Relaxed structures from a DFT study of these cases:
- an N dangling bond (backed by two Si) with added H near the interface of SiO2 on Si3N4
- an N dangling bond (backed by two Si) near the interface of SiO2 on Si3N4

They can include metastable forms and reference structures, such as a clean host or a free molecule. Learned potentials proposed many of the starting structures, and made any amorphous part.

A periodic cell (H10N81O75Si97, charge -1), relaxed in r2SCAN:
263
Lattice="11.3 0 0 0 11.3 0 0.0291 0.0511 25.4063" pbc="T T T"
O 6.297 10.139 0.13
Si 6.87 8.621 0.241
N 1.799 6.468 0.331
Si 3.194 9.719 0.315
O 10.49 10.598 0.331
O 8.999 5.885 0.373
N 10.709 7.841 0.379
Si 9.633 2.207 0.705
O 4.989 5.91 0.769
N 4.184 8.361 0.811
O 11.073 2.95 0.903
N 1.659 9.254 0.861
Si 1.136 2.013 1.06
Si 6.115 4.784 1.069
N 3.767 11.141 1.08
N 8.298 3.072 1.279
Si 3.47 3.822 1.317
Si 5.5 10.912 1.272
Si 10.01 6.632 1.41
N 6.263 1.036 1.607
O 2.55 2.534 1.661
N 5.081 3.497 1.704
N 6.622 7.951 1.82
N 9.272 0.85 1.859
N 11.217 5.524 1.992
Si 1.545 6.143 1.961
Si 10.623 11.036 1.952
Si 7.778 1.571 2.08
N 0.652 0.913 2.231
N 2.725 4.959 2.33
N 7.088 5.26 2.419
Si 5.035 8.421 2.37
Si 1.2 9.208 2.578
Si 5.516 2.151 2.716
Si 8.036 3.88 2.781
N 5.21 10.06 2.788
Si 7.387 6.899 2.936
N 9.123 7.056 2.881
N 10.948 9.713 2.874
Si 3.745 11.007 2.88
N 1.533 7.538 3.068
N 7.071 2.539 3.411
Si 10.978 4.63 3.439
H 3.471 7.154 3.504
N 2.39 10.163 3.508
N 4.301 1.262 3.629
N 0.877 3.441 3.742
N 9.491 3.85 3.715
N 4.404 7.496 3.684
Si 0.699 1.705 3.819
Si 2.383 4.249 3.843
H 9.694 1.769 4.025
N 10.466 1.316 4.483
Si 9.654 6.753 4.506
N 11.151 6.015 4.634
N 6.811 7.353 4.571
N 2.402 5.665 4.744
Si 1.335 6.924 4.705
N 1.947 1.143 4.909
N 3.434 3.522 4.989
Si 3.513 1.857 5.095
N 8.451 5.55 5.118
Si 5.23 7.199 5.147
Si 1.885 10.709 5.071
H 7.409 2.463 5.195
Si 9.037 4.012 5.432
N 0.33 10.403 5.683
Si 10.287 0.297 5.773
N 9.248 7.782 5.846
Si 7.782 6.83 5.913
N 8.057 2.713 5.956
Si 3.302 4.98 5.957
N 4.859 5.662 6.03
N 1.851 7.697 6.21
N 3.063 10.143 6.24
H 10.862 4.982 6.342
N 8.915 10.684 6.278
H 5.55 10.675 6.42
N 10.191 4.277 6.632
N 5.06 8.269 6.556
N 4.169 1.532 6.686
Si 3.348 8.523 6.79
Si 9.287 9.083 6.885
Si 4.274 11.128 6.963
N 10.733 0.843 7.319
N 2.28 5.165 7.382
Si 5.79 5.27 7.433
N 7.003 6.55 7.401
Si 0.364 10.635 7.378
Si 7.468 2.489 7.541
N 6.06 3.541 7.656
Si 1.826 6.791 7.734
Si 7.983 10.895 7.749
Si 6.326 8.133 7.846
N 7.692 9.163 7.758
N 6.8 0.869 7.923
N 10.756 9.286 7.958
Si 4.671 2.545 8.084
N 1.633 0.205 8.161
Si 10.255 3.791 8.227
N 0.587 3.151 8.281
N 3.161 7.689 8.328
Si 0.529 1.488 8.408
N 8.926 2.716 8.507
Si 1.957 4.058 8.634
N 4.22 10.84 8.7
N 3.266 3.083 8.892
N 4.903 5.54 8.858
N 0.586 6.949 8.95
Si 5.665 0.37 9.235
N 8.878 11.171 9.197
Si 0.237 8.604 9.3
Si 4.293 7.015 9.439
Si 2.602 10.961 9.439
N 5.614 8.145 9.469
Si 9.405 1.47 9.591
N 10.22 4.854 9.58
H 5.28 4.984 9.618
N 5.101 1.857 9.717
N 1.697 9.543 9.88
N 11.089 1.272 9.981
H 9.355 4.851 10.1
N 1.702 4.82 10.175
Si 0.242 5.735 10.202
N 6.465 10.652 10.309
Si 3.572 2.292 10.422
N 2.421 0.986 10.687
Si 8.052 11.183 10.68
Si 5.862 9.14 10.841
N 10.898 8.686 10.896
N 8.438 1.585 10.994
N 3.856 6.496 11.039
H 8.788 7.049 11.053
Si 0.655 0.863 11.376
Si 2.922 5.02 11.355
Si 1.168 9.213 11.471
N 3.673 3.477 11.72
N 11.16 6.247 11.844
Si 9.971 7.541 11.771
O 7.032 8.742 11.939
N 4.461 9.183 11.918
N 8.702 10.756 12.241
Si 3.758 7.643 12.318
N 0.941 10.676 12.289
N 2.029 8.013 12.414
Si 9.082 1.17 12.501
N 10.782 1.597 12.609
O 2.228 5.412 12.789
O 5.62 4.745 12.932
Si 1.145 6.609 12.939
Si 7.431 9.942 13.006
N 6.083 11.071 13.046
Si 4.536 3.545 13.256
N 9.622 8.167 13.33
Si 4.604 10.252 13.32
H 10.183 8.994 13.515
O 3.256 11.135 13.542
O 5.418 2.253 13.61
O 8.049 1.631 13.698
N 4.659 7.056 13.756
Si 1.692 10.747 13.811
Si 6.016 5.97 13.914
O 7.467 6.758 13.901
Si 6.511 1.148 13.973
Si 0.121 1.893 14.14
O 1.221 3.069 14.176
O 0.829 6.872 14.523
Si 8.422 7.952 14.529
O 0.903 0.561 14.644
O 3.616 3.755 14.626
O 1.513 9.424 14.692
N 7.57 9.448 14.658
N 4.844 9.551 14.907
O 10.281 2.223 15.217
Si 4.517 7.921 15.248
O 6.204 5.166 15.324
Si 2.259 3.288 15.416
O 6.388 0.533 15.488
Si 1.526 8.012 15.463
Si 6.284 10.191 15.641
O 3.048 7.621 15.835
O 9.125 7.772 15.973
O 2.439 1.868 16.24
O 5.634 7.404 16.336
O 1.524 4.353 16.453
Si 6.336 5.973 16.716
Si 10.253 2.002 16.812
O 10.5 5.779 16.823
O 0.814 8.226 16.89
O 8.757 1.553 17.15
Si 9.311 6.79 17.242
O 0.093 0.961 17.266
O 7.829 6.105 17.339
O 6.162 9.952 17.252
Si 1.7 0.89 17.366
Si 0.217 4.665 17.412
O 1.974 10.566 17.475
O 10.593 3.361 17.584
O 5.474 5.13 17.749
Si 1.222 9.246 18.102
O 4.692 2.786 18.363
Si 7.983 1.785 18.541
O 7.286 3.25 18.583
Si 5.842 10.765 18.626
O 6.84 0.702 18.7
O 2.269 1.568 18.728
Si 5.807 3.906 18.736
O 9.685 7.502 18.662
O 11.099 9.704 18.734
O 4.384 0.156 18.759
O 0.611 5.125 18.895
Si 3.836 1.641 19.13
O 2.102 8.394 19.19
Si 9.991 8.842 19.553
O 9.066 1.483 19.692
O 8.566 9.568 19.765
O 6.043 9.837 19.943
O 5.742 4.609 20.181
O 3.841 6.551 20.203
Si 0.75 4.974 20.502
Si 2.517 7.469 20.484
O 3.937 2.111 20.669
O 1.857 3.81 20.702
O 1.324 6.442 20.938
Si 7.385 9.833 20.863
Si 4.843 5.607 21.088
O 10.616 8.738 21.055
Si 8.988 0.984 21.234
O 10.663 4.541 21.277
Si 3.137 3.238 21.512
O 7.681 11.322 21.487
O 10.259 0.056 21.585
O 2.902 8.46 21.711
O 8.967 2.407 22.01
O 3.998 4.536 21.97
O 5.805 6.534 21.966
O 7.287 8.7 22.011
Si 10.851 9.955 22.147
O 1.133 10.258 22.353
Si 10.049 3.545 22.456
O 2.656 2.444 22.805
Si 6.818 7.394 22.887
O 11.291 2.665 22.973
Si 2.198 9.197 22.965
O 8.096 6.472 23.277
O 10.132 9.478 23.499
Si 1.404 2.924 23.683
O 9.335 4.32 23.684
O 1.448 4.608 23.721
O 1.278 8.127 23.765
O 3.674 6.537 23.985
O 3.228 9.818 24.059
Si 8.336 5.351 24.445
N 6.103 7.782 24.387
Si 2.532 5.499 24.569
H 9.529 1.775 24.737
O 1.498 1.865 24.902
O 6.916 4.75 25.003
Si 4.692 7.164 25.129
Si 9.96 9.279 25.104
O 3.341 4.226 25.17
O 8.434 8.872 25.318
Si 1.067 7.985 25.367

A periodic cell (H10N81O75Si97, net moment 1 μB), relaxed in r2SCAN:
263
Lattice="11.3 0 0 0 11.3 0 0.0291 0.0511 25.4063" pbc="T T T"
O 6.304 10.139 0.136
Si 6.865 8.615 0.239
N 1.79 6.459 0.329
Si 3.216 9.729 0.297
O 9.01 5.901 0.362
N 10.724 7.87 0.449
O 10.501 10.562 0.362
Si 9.63 2.26 0.682
O 4.986 5.917 0.78
N 4.184 8.362 0.806
O 11.083 2.958 0.922
N 1.676 9.26 0.86
Si 1.15 2.025 1.05
Si 6.122 4.798 1.074
N 3.775 11.146 1.079
N 8.297 3.102 1.283
Si 3.48 3.826 1.314
Si 5.51 10.91 1.279
Si 10.005 6.619 1.423
N 6.268 1.037 1.615
O 2.557 2.536 1.663
N 5.088 3.506 1.711
N 9.267 0.879 1.824
N 6.621 7.959 1.824
Si 10.622 11.136 1.903
N 11.208 5.508 2.001
Si 1.531 6.123 1.953
Si 7.776 1.599 2.071
N 0.67 0.908 2.224
N 2.722 4.957 2.331
N 7.096 5.278 2.427
Si 5.026 8.412 2.37
Si 1.317 9.176 2.557
Si 5.518 2.157 2.72
Si 8.034 3.898 2.797
N 5.198 10.053 2.796
Si 7.389 6.919 2.95
N 9.134 7.08 2.892
N 10.993 9.758 2.877
Si 3.753 11.023 2.876
N 1.501 7.532 3.059
N 7.075 2.549 3.409
Si 10.977 4.624 3.457
H 3.613 6.895 3.471
N 2.378 10.179 3.507
N 4.303 1.266 3.628
N 0.877 3.433 3.75
N 9.492 3.841 3.731
N 4.401 7.485 3.687
Si 0.709 1.706 3.833
Si 2.387 4.244 3.848
H 9.722 1.846 4.072
N 10.46 1.258 4.428
Si 9.657 6.744 4.523
N 11.158 6.009 4.638
N 6.823 7.374 4.581
N 2.416 5.668 4.733
Si 1.343 6.92 4.716
N 1.958 1.14 4.904
N 3.437 3.523 4.991
Si 3.526 1.861 5.105
N 8.444 5.553 5.114
Si 1.894 10.714 5.095
H 7.414 2.454 5.205
Si 5.241 7.205 5.158
Si 9.029 4.017 5.451
N 0.322 10.403 5.653
Si 10.271 0.301 5.773
Si 7.786 6.837 5.924
N 9.261 7.777 5.854
N 8.067 2.702 5.959
Si 3.307 4.985 5.962
N 4.867 5.662 6.025
N 1.851 7.7 6.208
N 3.075 10.139 6.232
N 8.911 10.678 6.276
H 10.854 4.993 6.36
H 5.556 10.672 6.407
N 10.183 4.287 6.644
N 5.064 8.272 6.556
N 4.177 1.53 6.684
Si 3.354 8.518 6.795
Si 9.286 9.08 6.896
Si 4.287 11.126 6.964
N 10.741 0.848 7.298
N 2.276 5.165 7.374
Si 5.793 5.267 7.436
N 7.005 6.549 7.403
Si 0.358 10.632 7.367
Si 7.47 2.483 7.55
N 6.065 3.539 7.651
Si 1.822 6.79 7.739
N 7.694 9.159 7.757
Si 7.98 10.893 7.755
N 6.797 0.865 7.92
Si 6.328 8.131 7.858
N 10.759 9.285 7.948
N 1.631 0.197 8.144
Si 4.675 2.546 8.089
Si 10.255 3.789 8.239
N 0.588 3.15 8.273
N 3.162 7.685 8.324
Si 0.531 1.486 8.407
N 8.93 2.709 8.506
Si 1.957 4.058 8.633
N 4.219 10.837 8.693
N 3.266 3.083 8.885
N 4.9 5.537 8.854
N 0.579 6.949 8.943
Si 5.664 0.367 9.239
N 8.88 11.168 9.194
Si 0.235 8.604 9.302
Si 4.292 7.011 9.445
Si 2.597 10.959 9.434
N 5.613 8.143 9.47
Si 9.403 1.467 9.6
N 10.218 4.852 9.586
H 5.271 4.978 9.615
N 5.099 1.856 9.714
N 1.693 9.541 9.873
N 11.088 1.265 9.972
H 9.36 4.839 10.118
N 1.703 4.824 10.169
Si 0.24 5.736 10.206
N 6.468 10.645 10.303
Si 3.568 2.292 10.422
N 2.415 0.986 10.671
Si 8.053 11.177 10.684
Si 5.862 9.137 10.848
N 10.895 8.686 10.893
N 8.434 1.581 10.994
N 3.855 6.494 11.039
H 8.786 7.047 11.051
Si 0.65 0.86 11.377
Si 2.92 5.019 11.357
Si 1.167 9.211 11.47
N 3.67 3.475 11.716
N 11.158 6.249 11.842
Si 9.966 7.541 11.773
O 7.035 8.74 11.937
N 4.459 9.181 11.915
N 8.703 10.753 12.24
Si 3.757 7.642 12.321
N 0.943 10.675 12.283
N 2.027 8.01 12.407
Si 9.08 1.167 12.504
N 10.781 1.597 12.602
O 2.223 5.409 12.787
O 5.613 4.746 12.929
Si 1.142 6.609 12.941
Si 7.431 9.94 13.009
N 6.083 11.069 13.041
Si 4.535 3.543 13.257
N 9.618 8.165 13.33
Si 4.603 10.252 13.321
H 10.188 8.983 13.525
O 3.255 11.137 13.534
O 5.417 2.25 13.602
O 8.047 1.63 13.696
N 4.654 7.057 13.756
Si 1.693 10.748 13.81
Si 6.012 5.969 13.915
O 7.462 6.757 13.901
Si 6.508 1.146 13.971
Si 0.118 1.893 14.138
O 1.217 3.069 14.173
O 0.827 6.874 14.522
Si 8.418 7.948 14.531
O 0.9 0.56 14.638
O 3.612 3.753 14.622
O 1.515 9.422 14.686
N 7.568 9.446 14.658
N 4.841 9.551 14.905
O 10.274 2.218 15.211
Si 4.513 7.921 15.249
O 6.196 5.164 15.324
Si 2.256 3.287 15.414
O 6.384 0.532 15.485
Si 1.523 8.014 15.464
Si 6.282 10.19 15.641
O 3.045 7.622 15.838
O 9.124 7.773 15.972
O 2.435 1.867 16.236
O 5.633 7.405 16.334
O 1.522 4.352 16.45
Si 6.332 5.974 16.715
Si 10.248 2 16.806
O 10.5 5.783 16.824
O 0.808 8.232 16.888
O 8.754 1.547 17.151
Si 9.307 6.789 17.24
O 0.088 0.961 17.263
O 7.827 6.104 17.336
O 6.16 9.951 17.251
Si 1.696 0.892 17.364
Si 0.213 4.663 17.405
O 1.971 10.568 17.477
O 10.585 3.362 17.576
O 5.473 5.136 17.754
Si 1.217 9.25 18.1
O 4.689 2.788 18.36
Si 7.978 1.784 18.54
O 7.284 3.25 18.584
Si 5.836 10.766 18.622
O 6.837 0.7 18.708
O 2.264 1.572 18.726
Si 5.805 3.906 18.733
O 9.678 7.502 18.664
O 11.097 9.705 18.743
O 4.379 0.157 18.755
O 0.608 5.118 18.892
Si 3.831 1.642 19.122
O 2.097 8.394 19.191
Si 9.983 8.842 19.549
O 9.06 1.487 19.697
O 8.562 9.574 19.768
O 6.033 9.836 19.941
O 5.736 4.602 20.184
O 3.837 6.551 20.204
Si 0.743 4.972 20.495
Si 2.51 7.464 20.475
O 3.933 2.111 20.665
O 1.843 3.806 20.714
O 1.318 6.439 20.938
Si 7.374 9.839 20.857
Si 4.838 5.602 21.083
O 10.601 8.74 21.061
Si 8.971 0.988 21.234
O 10.655 4.543 21.278
Si 3.134 3.236 21.505
O 7.668 11.324 21.491
O 10.242 0.062 21.608
O 2.89 8.452 21.714
O 8.952 2.41 22.019
O 3.987 4.537 21.973
O 5.797 6.527 21.973
O 7.279 8.706 22.012
Si 10.84 9.958 22.139
Si 10.039 3.547 22.447
O 1.121 10.261 22.359
O 2.656 2.442 22.804
Si 6.813 7.396 22.873
O 11.277 2.663 22.976
Si 2.188 9.199 22.954
O 8.098 6.484 23.275
O 10.14 9.474 23.511
Si 1.397 2.919 23.666
O 9.335 4.322 23.689
O 1.442 4.603 23.73
O 1.269 8.137 23.778
O 3.669 6.539 23.989
O 3.222 9.821 24.051
Si 8.336 5.361 24.435
N 6.105 7.78 24.386
Si 2.533 5.492 24.56
H 9.537 1.815 24.72
O 1.489 1.863 24.896
O 6.919 4.768 25.01
Si 4.695 7.161 25.123
Si 9.955 9.258 25.098
O 3.348 4.227 25.171
O 8.436 8.865 25.336
Si 1.074 7.98 25.371

A periodic cell (H10N81O75Si97, charge +1), relaxed in r2SCAN:
263
Lattice="11.3 0 0 0 11.3 0 0.0291 0.0511 25.4063" pbc="T T T"
O 6.298 10.127 0.129
Si 6.875 8.61 0.232
N 1.805 6.458 0.323
Si 3.21 9.726 0.292
O 8.999 5.891 0.379
N 10.726 7.855 0.422
O 10.515 10.561 0.356
Si 9.647 2.225 0.676
O 4.991 5.919 0.789
N 4.183 8.355 0.803
O 11.083 2.956 0.931
N 1.679 9.25 0.868
Si 1.152 2.021 1.045
Si 6.118 4.788 1.064
N 3.776 11.14 1.083
N 8.304 3.067 1.259
Si 3.483 3.818 1.309
Si 5.508 10.899 1.268
Si 10.014 6.622 1.407
N 6.27 1.02 1.613
O 2.556 2.534 1.671
N 5.092 3.497 1.71
N 9.284 0.857 1.845
N 6.624 7.954 1.83
Si 1.551 6.127 1.944
Si 10.637 11.086 1.919
N 11.221 5.523 2
Si 7.785 1.568 2.059
N 0.668 0.91 2.224
N 2.734 4.956 2.33
N 7.102 5.257 2.423
Si 5.023 8.401 2.363
Si 1.286 9.186 2.566
Si 5.527 2.148 2.712
Si 8.041 3.869 2.756
N 5.2 10.04 2.794
Si 7.396 6.897 2.929
N 9.135 7.058 2.904
N 11.001 9.744 2.895
Si 3.759 11.02 2.876
N 1.522 7.533 3.059
N 7.089 2.532 3.398
Si 10.983 4.635 3.444
H 3.642 6.859 3.461
N 2.396 10.165 3.511
N 4.313 1.26 3.629
N 9.484 3.864 3.712
N 4.416 7.465 3.688
Si 0.711 1.709 3.815
N 0.875 3.441 3.754
Si 2.392 4.244 3.841
H 9.697 1.731 3.974
N 10.467 1.288 4.449
Si 9.681 6.772 4.529
N 11.17 6.018 4.642
N 6.841 7.286 4.59
N 2.425 5.666 4.734
Si 1.36 6.924 4.707
N 1.96 1.14 4.893
N 3.438 3.519 4.991
Si 3.534 1.857 5.1
Si 1.902 10.714 5.083
H 7.407 2.433 5.19
N 8.519 5.553 5.213
Si 5.242 7.165 5.158
Si 9.043 3.962 5.417
N 0.331 10.422 5.665
Si 10.272 0.303 5.77
N 9.257 7.806 5.852
N 8.054 2.688 5.951
Si 3.303 4.974 5.964
N 4.865 5.651 6.04
Si 7.806 6.845 5.961
N 1.856 7.707 6.201
N 3.076 10.146 6.233
H 10.903 4.93 6.308
N 8.913 10.693 6.287
H 5.553 10.654 6.431
N 5.071 8.255 6.546
N 10.222 4.234 6.606
N 4.18 1.53 6.683
Si 3.354 8.525 6.783
Si 9.29 9.098 6.911
Si 4.283 11.13 6.975
N 10.747 0.859 7.293
N 2.268 5.17 7.37
N 7.005 6.552 7.424
Si 0.367 10.638 7.375
Si 7.458 2.483 7.546
Si 5.792 5.266 7.455
N 6.06 3.54 7.654
Si 1.822 6.801 7.732
N 7.695 9.167 7.762
Si 7.975 10.904 7.766
N 6.791 0.871 7.925
Si 6.333 8.135 7.878
N 10.76 9.299 7.953
N 1.631 0.211 8.15
Si 4.667 2.547 8.093
Si 10.238 3.803 8.241
N 0.57 3.167 8.269
N 3.171 7.693 8.315
Si 0.528 1.494 8.415
N 8.921 2.721 8.499
Si 1.956 4.075 8.638
N 4.213 10.844 8.702
N 3.251 3.082 8.88
N 4.893 5.541 8.864
N 0.583 6.961 8.935
N 8.879 11.186 9.2
Si 5.656 0.373 9.251
Si 0.237 8.613 9.308
Si 2.595 10.97 9.446
Si 4.29 7.019 9.455
N 5.611 8.15 9.476
Si 9.39 1.489 9.613
N 10.202 4.888 9.559
H 5.254 4.981 9.629
N 5.089 1.864 9.715
N 1.693 9.547 9.87
N 11.083 1.289 9.971
H 9.344 4.881 10.093
N 1.69 4.829 10.168
Si 0.235 5.754 10.203
N 6.469 10.65 10.299
Si 3.56 2.302 10.43
N 2.404 0.998 10.673
Si 8.048 11.188 10.696
N 10.893 8.695 10.891
Si 5.859 9.147 10.861
N 8.425 1.596 11.001
N 3.841 6.502 11.039
H 8.78 7.065 11.039
Si 0.641 0.87 11.391
Si 2.91 5.025 11.364
Si 1.165 9.217 11.476
N 3.662 3.485 11.715
N 11.149 6.26 11.833
Si 9.954 7.554 11.773
O 7.039 8.752 11.937
N 4.454 9.188 11.915
N 8.701 10.766 12.244
Si 3.753 7.649 12.329
N 0.94 10.683 12.28
N 2.02 8.014 12.402
Si 9.074 1.182 12.515
N 10.778 1.612 12.601
O 2.207 5.414 12.786
O 5.603 4.754 12.925
Si 1.131 6.617 12.944
Si 7.431 9.947 13.02
N 6.082 11.075 13.038
Si 4.53 3.551 13.265
N 9.608 8.174 13.327
Si 4.602 10.259 13.328
H 10.193 8.977 13.541
O 3.251 11.143 13.528
O 5.409 2.253 13.594
O 8.038 1.641 13.699
N 4.647 7.062 13.754
Si 1.691 10.754 13.814
Si 6.007 5.974 13.916
O 7.454 6.766 13.893
Si 6.5 1.152 13.976
Si 0.115 1.904 14.144
O 1.215 3.077 14.174
O 0.814 6.884 14.52
Si 8.411 7.95 14.536
O 0.892 0.566 14.632
O 3.606 3.76 14.623
O 1.51 9.423 14.678
N 7.564 9.451 14.663
N 4.838 9.555 14.906
O 10.264 2.22 15.209
O 6.193 5.168 15.321
Si 4.507 7.925 15.252
Si 2.252 3.291 15.422
O 6.376 0.535 15.486
Si 1.516 8.02 15.468
Si 6.277 10.193 15.652
O 3.037 7.623 15.833
O 9.125 7.772 15.969
O 2.43 1.867 16.233
O 5.63 7.407 16.328
O 1.518 4.356 16.454
Si 6.329 5.975 16.716
Si 10.241 2 16.809
O 10.499 5.786 16.825
O 0.8 8.239 16.888
O 8.748 1.544 17.151
Si 9.306 6.79 17.242
O 0.085 0.963 17.256
O 7.823 6.108 17.333
O 6.154 9.952 17.257
Si 1.692 0.895 17.367
Si 0.208 4.665 17.411
O 1.968 10.571 17.474
O 10.58 3.363 17.575
O 5.466 5.137 17.751
Si 1.214 9.255 18.102
O 4.684 2.787 18.353
Si 7.972 1.785 18.54
O 7.279 3.251 18.576
Si 5.83 10.767 18.63
O 6.832 0.699 18.711
O 2.26 1.576 18.726
Si 5.8 3.905 18.728
O 9.676 7.507 18.663
O 11.094 9.711 18.744
O 4.372 0.156 18.757
O 0.602 5.118 18.898
Si 3.828 1.643 19.121
O 2.094 8.395 19.189
Si 9.981 8.846 19.548
O 9.054 1.493 19.698
O 8.559 9.575 19.772
O 6.029 9.835 19.947
O 5.732 4.599 20.18
O 3.841 6.556 20.205
Si 0.742 4.975 20.5
Si 2.511 7.466 20.472
O 3.935 2.114 20.662
O 1.839 3.805 20.721
O 1.322 6.44 20.941
Si 7.373 9.84 20.859
Si 4.838 5.6 21.08
O 10.603 8.743 21.059
Si 8.966 0.991 21.234
O 10.656 4.547 21.289
Si 3.136 3.237 21.502
O 7.666 11.324 21.497
O 10.24 0.068 21.607
O 2.893 8.459 21.71
O 8.949 2.411 22.024
O 3.985 4.54 21.974
O 5.802 6.518 21.976
O 7.28 8.706 22.018
Si 10.838 9.963 22.134
Si 10.04 3.544 22.448
O 1.118 10.267 22.365
O 2.662 2.439 22.804
Si 6.82 7.39 22.866
Si 2.189 9.206 22.945
O 11.276 2.656 22.98
O 8.105 6.482 23.283
O 10.133 9.476 23.505
Si 1.399 2.911 23.658
O 9.343 4.313 23.704
O 1.443 4.595 23.735
O 1.277 8.138 23.773
O 3.678 6.531 23.984
O 3.222 9.823 24.052
Si 8.341 5.353 24.434
N 6.114 7.768 24.39
Si 2.54 5.484 24.55
H 9.57 1.763 24.721
O 1.495 1.861 24.896
O 6.92 4.76 25.011
Si 4.7 7.152 25.115
Si 9.962 9.26 25.09
O 3.36 4.225 25.169
Si 1.077 7.974 25.36
O 8.446 8.87 25.362
